Relaxed structures: amorphous Sn43Ga32Zn18Ge7 oxide

A learned potential made each cell by melting and quenching, and DFT then relaxed it at 0 K.

A cell of the glass, with its volume free (Ga12Ge3O63Sn16Zn7), relaxed in r2SCAN+rVV10:
101
Lattice="10.7314 0 0 0 10.7314 0 0 0 10.7314" pbc="T T T"
O 0.611 8.039 0.004
Zn 7.458 3.878 0.092
O 9.632 5.59 0.221
Zn 5.065 6.443 0.207
O 5.921 2.806 0.486
O 7.93 0.589 0.586
Ga 2.106 3.585 0.686
O 3.225 6.925 0.708
Sn 9.808 1.769 0.752
O 6.937 5.714 0.828
O 8.351 8.604 0.789
Sn 1.101 9.694 0.887
Sn 5.947 0.803 1.003
O 0.544 3.074 1.565
O 8.628 3.3 1.583
O 3.415 4.355 1.742
O 4.438 1.384 2.08
O 1.763 0.285 2.2
Sn 10.165 4.662 2.152
O 6.422 9.991 2.237
O 1.027 5.833 2.402
O 10.522 9.112 2.439
O 9.597 0.861 2.538
Sn 8.516 9.765 2.45
Sn 3.051 6.214 2.598
O 5.202 6.981 2.595
Zn 4.689 3.24 2.799
Sn 7.072 6.022 2.931
O 9.071 6.091 2.896
O 6.418 4.105 3.041
Ga 3.183 0.788 3.295
Ga 7.859 2.949 3.287
Zn 0.162 7.392 3.253
O 2.312 7.977 3.308
O 7.568 8.018 3.448
Sn 5.665 8.772 3.647
Zn 0.159 10.716 3.743
O 7.054 1.508 3.902
O 9.519 3.544 3.902
O 3.401 2.43 4.159
O 4.157 10.141 4.18
O 3.583 5.372 4.363
O 9.029 10.089 4.496
O 1.624 10.499 4.93
O 6.839 5.815 4.996
O 10.465 7.739 5.116
O 4.65 7.841 5.146
Sn 2.744 8.764 5.107
O 1.012 4.828 5.232
Zn 8.596 8.27 5.213
O 6.622 9.721 5.235
Ga 7.814 0.59 5.283
Ga 5.038 5.953 5.419
Sn 2.77 3.797 5.539
O 1.28 2.352 5.74
Sn 10.238 3.436 5.723
O 4.75 3.963 6.028
Ga 5.127 10.284 6.143
O 9.188 1.644 6.238
O 9.518 5.364 6.219
Sn 0.553 6.454 6.384
Ga 1.897 0.733 6.536
O 2.197 7.488 6.459
O 6.249 1.092 6.554
O 7.572 3.837 6.688
Ge 7.824 5.588 6.726
O 7.758 7.389 6.732
Ga 6.004 2.952 6.793
O 3.38 10.008 6.762
O 2.681 4.919 7.336
O 5.405 6.293 7.268
O 10.561 3.412 7.727
O 0.667 0.377 7.92
O 2.972 1.618 7.862
O 5.692 9.573 7.857
Ge 3.967 5.79 8.129
Ga 6.76 8.085 8.106
Sn 9.805 1.577 8.235
O 0.352 6.356 8.414
Ga 6.345 0.635 8.542
O 8.221 0.373 8.643
O 5.802 2.473 8.577
O 8.244 5.518 8.698
Zn 3.811 9.406 8.779
O 3.33 7.331 8.851
O 8.492 8.427 8.981
Sn 10.126 4.69 9.196
Ge 2.028 1.189 9.29
O 4.466 4.918 9.609
O 6.215 7.418 9.732
O 9.002 2.923 9.805
O 0.555 2.019 9.871
Ga 4.667 3.084 9.872
O 5.334 0.081 10.007
Sn 1.775 6.711 9.989
O 2.422 10.295 10.004
Ga 8.647 9.884 10.113
O 1.342 4.764 10.181
O 3.057 2.344 10.402
Sn 8.129 6.926 10.367
O 10.283 10.621 10.689

A cell of the glass, with its volume free (Ga12Ge2O61Sn16Zn7), relaxed in r2SCAN+rVV10:
98
Lattice="10.5678 0 0 0 10.5678 0 0 0 10.5678" pbc="T T T"
O 0.829 3.422 0.05
Sn 9.487 8.791 0.051
O 1.144 8.958 0.11
O 3.613 1.545 0.181
O 8.766 4.896 0.291
Sn 2.316 0.016 0.419
O 5.994 2.807 0.869
O 7.632 8.022 0.903
O 3.717 4.553 0.992
Zn 8.213 1.31 1.102
Ga 5.538 4.591 1.062
Ga 1.486 7.33 1.054
O 1.395 5.451 1.289
O 10.153 7.346 1.26
O 6.634 0.194 1.469
O 9.186 10.14 1.558
Sn 4.968 1.24 1.663
Ga 10.502 3.804 1.681
Sn 8.452 6.323 1.728
O 3.893 10.028 1.66
O 1.234 0.495 2.131
O 9.14 2.582 2.194
O 6.762 5.175 2.381
O 2.366 7.852 2.633
Sn 7.071 9.126 2.599
Ga 2.575 4.79 2.67
O 5.362 7.669 2.671
O 1.411 3.316 2.772
O 9.668 5.107 2.778
O 3.818 1.994 3.079
Ga 10.172 10.454 3.102
Zn 7.844 3.479 3.317
Sn 3.935 8.978 3.342
O 4.297 4.759 3.525
O 8.033 7.461 3.462
Ga 5.652 6.107 3.609
Sn 1.878 1.629 3.729
O 6.403 2.254 3.912
O 0.086 8.808 3.979
O 5.651 9.901 3.99
O 1.513 5.614 4.091
O 8.312 10.087 4.068
O 0.047 1.145 4.446
O 2.745 10.388 4.396
Sn 1.536 7.523 4.498
Sn 4.667 2.994 4.624
Ga 10.138 5.184 4.561
O 8.222 4.731 4.833
O 3.409 7.973 5.104
Sn 8.952 8.342 5.074
Zn 6.808 0.586 5.154
O 2.657 2.917 5.229
O 5.964 6.135 5.369
Zn 9.601 2.211 5.698
O 0.048 3.873 5.722
O 10.353 6.785 5.652
Ga 3.538 10.448 6.047
O 4.586 1.437 6.184
O 7.737 2.589 6.35
Sn 6.924 4.55 6.343
Zn 5.297 7.671 6.252
O 5.013 3.916 6.367
O 7.482 8.012 6.363
O 9.849 9.192 6.707
O 4.736 9.424 6.975
O 7.322 10.546 7.02
O 2.227 0.666 7.107
Sn 3.115 2.62 7.183
Ga 0.336 4.532 7.367
O 9.873 1.398 7.505
Zn 0.088 7.28 7.825
O 1.61 8.543 7.753
Sn 0.524 10.305 7.828
O 7.346 5.758 7.943
Ga 8.186 8.941 7.852
O 1.337 3.1 7.979
O 4.453 6.948 7.991
Sn 7.684 1.568 8.135
O 9.395 4.05 8.409
O 1.268 5.745 8.355
Ge 5.264 9.87 8.62
O 6.775 3.36 8.726
O 3.672 3.712 8.825
Ga 3.025 7.895 8.762
Ga 6.016 6.797 8.912
O 9.145 7.536 8.972
O 6.506 8.627 8.966
O 5.867 0.883 9.054
O 9.223 10.062 9.095
Sn 10.472 2.37 9.248
Ge 7.891 4.652 9.343
O 3.741 9.514 9.482
O 1.046 0.728 9.552
Zn 5.057 2.624 9.636
O 8.637 1.947 9.907
Sn 2.331 4.815 10.034
O 6.315 5.558 10.229
O 2.768 6.829 10.232

A cell of the glass, with its volume free (Ga12Ge3O62Sn16Zn6), relaxed in r2SCAN+rVV10:
99
Lattice="10.6543 0 0 0 10.6543 0 0 0 10.6543" pbc="T T T"
O 3.513 1.471 0.222
O 7.185 1.808 0.292
O 9.233 7.171 0.288
O 0.409 9.543 0.32
O 1.843 3.903 0.502
Sn 4.884 0.171 0.8
O 7.423 5.11 0.766
Sn 7.798 8.527 0.883
O 3.305 9.559 0.906
O 4.938 4.266 1.067
O 2.622 6.255 1.187
Zn 9.181 5.502 1.396
Sn 5.72 6.131 1.45
O 9.173 0.537 1.546
O 1.267 0.912 1.714
O 6.568 9.957 1.745
Ga 2.813 8.023 1.927
Ge 1.946 4.828 2.105
O 0.206 5.217 2.208
O 5.359 1.401 2.329
Sn 0.067 9.919 2.345
Sn 7.467 1.201 2.392
O 7.08 7.361 2.418
O 4.525 7.543 2.387
O 9.011 8.74 2.632
O 2.991 3.38 2.706
O 1.308 8.421 2.812
O 7.337 3.133 2.932
Sn 5.175 3.358 2.894
Ge 1.936 1.921 3.011
Zn 5.69 8.822 3.237
O 5.609 5.267 3.426
O 8.825 5.748 3.516
O 0.612 2.773 3.736
O 2.064 5.731 3.754
Ge 8.406 7.473 3.815
O 2.919 0.802 3.886
Ga 0.179 5.989 3.967
O 10.59 10.557 4.213
O 7.253 0.549 4.278
Zn 8.288 3.997 4.41
O 4.996 2.733 4.728
O 4.944 9.784 4.671
O 10.027 7.556 4.805
Ga 5.33 0.937 4.967
O 7.043 7.535 4.979
Ga 6.053 5.901 5.085
O 9.105 2.555 5.477
O 10.54 4.918 5.484
Zn 2.917 5.537 5.459
Ga 2.45 0.26 5.566
Sn 0.447 2.866 5.746
Sn 10.63 9.284 5.747
O 4.563 6.651 5.888
O 2.036 9.131 5.907
Sn 8.307 0.86 6.044
O 2.322 3.682 6.037
O 7.255 4.806 6.074
Zn 5.451 8.559 6.064
O 8.787 9.679 6.275
O 3.943 0.903 6.447
O 0.968 1.039 6.369
O 6.508 1.611 6.49
O 4.769 4.312 7.013
O 1.944 6.533 6.99
Sn 3.549 2.674 7.284
Ga 6.359 3.338 7.289
Sn 0.271 5.528 7.384
O 6.205 9.57 7.477
O 10.567 3.536 7.657
Ga 7.764 5.753 7.756
Ga 4.564 6.045 7.839
O 0.217 8.842 7.78
O 9.345 6.615 7.947
Sn 2.265 8.517 7.889
O 6.316 6.782 8.031
Ga 6.194 0.625 8.288
O 8.1 1.114 8.321
O 4.098 7.866 8.261
O 5.227 2.264 8.55
O 7.387 4.134 8.629
O 2.629 10.277 8.712
O 2.44 2.859 8.871
Ga 5.759 8.465 8.953
O 0.616 5.285 9.384
O 3.812 5.321 9.382
Sn 0.585 3.25 9.596
O 1.58 7.641 9.627
Sn 10.244 8.218 9.593
O 0.33 1.226 9.687
O 5.723 10.224 9.791
O 8.597 9.538 9.943
Ga 2.231 5.939 10.046
Sn 9.001 0.965 10.141
Zn 3.76 3.389 10.335
Ga 7.569 3.592 10.418
Sn 1.952 0.186 10.464
O 9.393 3.098 10.459
O 6.167 7.636 10.637

A cell of the glass, with its volume free (Ga12Ge3O63Sn16Zn7), relaxed in r2SCAN+rVV10:
101
Lattice="10.7516 0 0 0 10.7516 0 0 0 10.7516" pbc="T T T"
Zn 0.617 5.902 0.121
O 3.912 5.896 0.173
O 0.554 7.893 0.221
O 5.848 8.22 0.186
O 1.902 0.261 0.339
Sn 6.568 1.423 0.261
O 9.654 4.643 0.322
Zn 7.619 8.861 0.303
Sn 3.372 1.535 0.817
O 4.693 3.116 0.935
O 9.924 10.241 0.863
O 3.205 8.628 1.012
O 8.766 7.62 1.266
O 6.794 10.47 1.252
O 1.833 2.627 1.442
O 7.179 2.907 1.379
Sn 0.324 1.146 1.504
Ge 10.247 8.576 1.475
Sn 5.046 9.465 1.525
O 1.563 5.787 1.796
Sn 3.409 6.708 1.93
Sn 8.725 4.088 1.999
O 4.236 0.455 2.237
O 6.965 5.285 2.264
O 9.853 2.435 2.504
Ga 5.623 3.855 2.562
O 5.049 7.9 2.786
Zn 2.326 3.714 2.954
O 4.024 4.951 2.981
O 9.632 5.708 2.985
O 0.316 8.268 2.974
O 0.879 0.152 3.104
Sn 7.918 6.859 3.096
Ga 0.651 6.332 3.446
O 7.978 8.734 3.456
O 2.533 7.181 3.794
O 5.567 2.635 3.907
O 8.196 3.614 3.894
O 8.819 0.491 4.123
O 2.752 2.057 4.119
O 5.828 10.299 4.139
Sn 4.458 1.02 4.338
O 1.541 4.847 4.328
Ge 9.117 2.153 4.384
Ga 1.216 1.191 4.554
Ga 4.851 8.543 4.582
O 3.401 9.766 4.559
Ga 3.347 5.522 4.822
Sn 1.616 8.802 4.77
Sn 7.636 9.935 4.989
O 10.731 2.459 5.076
O 7.656 6.294 5.052
O 4.721 6.709 5.148
O 0.276 7.268 5.229
Ga 7.975 4.442 5.56
O 1.05 10.542 5.802
O 3.688 4.125 5.944
Zn 0.535 4.194 5.881
O 8.186 2.562 5.986
O 6.231 8.52 5.952
O 9.571 5.01 6.306
O 4.533 1.361 6.386
Ga 6.066 6.57 6.436
O 8.829 8.913 6.352
Sn 9.431 7.012 6.508
O 2.491 8.122 6.535
O 6.502 4.652 6.755
O 7.251 0.104 6.865
Sn 5.019 3.238 6.981
O 1.702 5.258 7.112
O 1.528 2.332 7.515
Sn 1.127 0.423 7.714
O 7.641 6.891 7.705
Ga 1.484 6.992 7.667
Sn 8.07 1.742 7.781
Ga 3.859 8.464 7.821
Sn 7.247 9.004 7.783
O 9.854 0.828 7.93
O 4.88 6.869 7.885
O 10.516 7.146 8.148
Zn 4.758 0.528 8.198
Ga 2.149 3.896 8.222
O 6.186 2.304 8.34
O 5.372 9.45 8.395
O 2.909 10.323 8.421
O 8.89 3.538 8.648
Zn 7.62 5.061 8.587
O 3.883 3.624 8.783
O 2.609 7.648 9.075
O 0.453 9.877 9.091
O 8.421 9.193 9.363
O 0.954 4.329 9.626
Ga 9.576 10.658 9.639
O 7.987 1.032 9.732
Ge 10.175 3.453 9.846
Zn 5.305 6.873 9.767
O 6.317 5.128 9.916
Sn 1.982 9.175 10.193
O 4.767 0.832 10.278
Ga 4.721 4.364 10.284
O 10.429 1.82 10.431

A cell of the glass, with its volume free (Ga12Ge2O63Sn17Zn7), relaxed in r2SCAN+rVV10:
101
Lattice="10.7918 0 0 0 10.7918 0 0 0 10.7918" pbc="T T T"
O 2.014 9.38 0.045
O 4.742 5.216 0.22
Ga 3.08 6 0.234
O 10.623 6.245 0.248
O 1.969 4.482 0.284
O 7.188 10.231 0.306
O 7.924 2.438 0.499
O 4.373 10.601 0.62
Sn 6.389 1.257 0.67
O 4.631 2.252 0.877
O 7.74 7.717 1.067
Sn 3.597 8.769 1.14
Sn 0.851 10.549 1.113
O 10.474 3.484 1.193
O 1.911 1.585 1.304
O 8.352 5.404 1.628
Zn 4.981 3.99 1.662
O 2.561 7.042 1.7
Ga 0.682 6.876 1.817
O 10.715 8.558 1.808
Ga 6.799 9.436 1.91
Sn 8.577 3.416 2.056
Sn 1.531 3.576 2.065
O 5.286 8.342 2.134
Zn 3.582 0.945 2.21
O 6.425 0.435 2.627
O 2.639 9.88 2.635
O 6.591 3.593 2.665
Ge 7.896 6.888 2.654
O 10.613 0.076 2.779
O 3.359 4.156 2.762
O 0.901 5.504 3.104
O 7.897 8.786 3.275
O 9.25 2.284 3.604
O 9.451 6.918 3.614
Sn 9.938 9.039 3.616
O 6.615 6.323 3.755
O 4.164 1.754 3.916
O 1.39 2.785 3.891
Zn 5.22 7.708 4.01
Ga 6.5 4.373 4.333
Sn 0.178 1.224 4.36
O 0.896 8.235 4.43
Sn 5.827 0.85 4.525
Sn 2.651 9.275 4.597
O 4.747 9.677 4.612
Sn 3.267 3.442 4.665
O 8.412 4.53 4.666
Ga 1.53 6.349 4.72
O 3.319 7.286 4.685
O 1.855 0.316 5.06
O 9.747 10.404 5.114
O 6.786 2.509 5.187
O 4.927 4.528 5.225
Ga 8.61 2.782 5.375
Sn 9.158 6.206 5.476
O 6.923 10.445 5.661
O 2.434 5.01 5.777
O 10.374 2.301 5.936
O 0.185 6.216 6.146
Zn 4.288 6.172 6.181
O 8.667 8.057 6.165
O 5.764 7.521 6.389
O 2.66 2.62 6.454
Ga 8.501 9.986 6.497
O 4.776 0.847 6.647
O 3.094 9.439 6.623
Sn 5.264 9.518 6.694
Sn 2.683 0.659 6.981
O 8.006 5.582 7.032
O 8.543 2.677 7.394
O 0.78 0.621 7.592
Ge 10.167 1.784 7.673
Sn 7.423 7.418 7.722
Sn 2.472 4.148 7.801
O 9.265 0.168 7.932
Zn 5.358 2.245 7.94
O 7.162 9.385 7.895
O 3.951 5.537 8.02
Zn 0.222 7.008 8.016
Ga 7.951 4.154 8.261
O 1.093 8.674 8.398
O 6.201 3.854 8.544
O 4.725 9.09 8.58
O 0.273 2.909 8.736
O 1.163 5.389 8.685
Ga 0.038 10.13 8.822
O 2.907 0.199 8.946
O 3.556 2.859 8.941
O 9.208 7.483 8.858
Ga 2.87 9.021 9.058
Ga 5.297 5.294 9.274
O 6.757 6.491 9.396
O 5.7 1.101 9.501
Zn 6.157 9.918 9.531
O 8.96 4.689 9.692
Ga 3.822 1.329 10.119
Sn 0.126 4.362 10.14
O 3.581 7.548 10.147
O 10.434 0.069 10.412
Sn 8.622 6.524 10.543

A cell of the glass, with its volume free (Ga12Ge3O63Sn16Zn7), relaxed in r2SCAN+rVV10:
101
Lattice="10.7248 0 0 0 10.7248 0 0 0 10.7248" pbc="T T T"
O 6.104 4.182 0.211
O 3.405 3.826 0.307
O 0.261 7.848 0.798
Sn 1.53 4.277 0.886
O 7.417 9.585 0.862
O 7.342 7.086 1.117
Ga 6.858 0.574 1.194
O 4.865 8.416 1.245
O 1.655 10.718 1.251
Ga 6.701 5.425 1.469
Ge 0.277 9.535 1.45
Zn 4.619 3.602 1.748
Ge 3.876 6.912 1.731
O 5.142 0.564 1.825
Zn 8.834 3.26 1.846
O 2.257 6.079 1.926
O 10.618 4.858 2
O 4.973 5.608 2.205
Ga 8.068 8.47 2.343
O 9.499 9.835 2.398
O 7.839 1.322 2.558
O 1.949 3.181 2.645
Sn 0.404 6.826 2.565
Zn 1.839 1.271 2.705
O 7.649 4.506 2.697
O 1.231 8.689 2.907
Sn 4.813 9.689 2.894
O 9.186 7.187 3.188
O 9.889 2.488 3.255
O 5.174 3.019 3.432
O 3.887 7.893 3.438
Ga 9.377 0.657 3.614
O 6.669 8.976 3.585
O 3.148 0.005 3.813
O 0.481 0.44 3.931
Sn 0.413 3.876 3.88
Zn 6.676 1.851 3.982
Zn 8.136 5.805 4.079
O 1 5.837 4.253
O 5.553 0.334 4.736
Sn 1.427 9.619 4.712
Sn 5.534 4.295 4.925
O 6.528 5.943 5.093
O 9.588 4.799 5.164
Ga 3.99 7.388 5.244
O 8.504 10.589 5.177
O 3.837 5.551 5.349
O 0.085 8.19 5.319
Sn 3.801 1.089 5.491
O 7.127 3.078 5.511
O 1.428 3.259 5.487
Sn 6.69 9.548 5.628
Ga 10.72 6.375 5.751
O 4.175 3.007 5.907
O 2.651 8.598 5.875
O 1.934 0.504 6.132
O 9.827 2.022 6.182
O 5.08 8.511 6.252
Zn 9.381 8.829 6.265
O 7.691 7.991 6.409
Sn 2.714 4.425 6.582
Sn 8.702 3.733 6.695
Ga 0.888 1.898 6.82
O 1.258 5.749 7.022
Ga 8.733 0.724 7.084
O 6.962 0.073 7.294
O 4.236 0.268 7.286
O 9.504 6.363 7.287
Sn 3.554 9.135 7.707
O 9.719 10.009 7.697
O 2.204 2.925 7.856
Ga 7.673 6.783 7.892
O 7.493 4.797 8.004
O 3.256 7.251 8.015
O 8.388 2.265 8.223
O 10.233 4.096 8.191
O 3.984 4.725 8.212
O 5.492 2.585 8.507
Ge 0.149 5.801 8.479
O 0.333 1.301 8.555
Sn 5.634 0.576 8.756
O 0.29 7.567 8.871
Ga 4.347 6.287 9.064
O 6.102 6.741 9.121
Sn 3.649 3.031 9.234
Ga 9.817 8.954 9.219
O 5.23 9.41 9.219
O 2.2 9.524 9.164
O 8.183 8.083 9.264
Ga 10.198 2.716 9.468
Sn 7.164 3.307 9.506
O 3.531 1.148 9.816
O 1.118 5.363 9.935
Sn 1.566 0.527 9.989
Zn 1.864 7.604 9.999
O 6.831 1.288 10.238
Sn 6.454 8.271 10.419
O 10.463 10.165 10.489
O 8.859 3.28 10.646
O 3.545 6.79 10.641
O 0.895 2.522 10.721
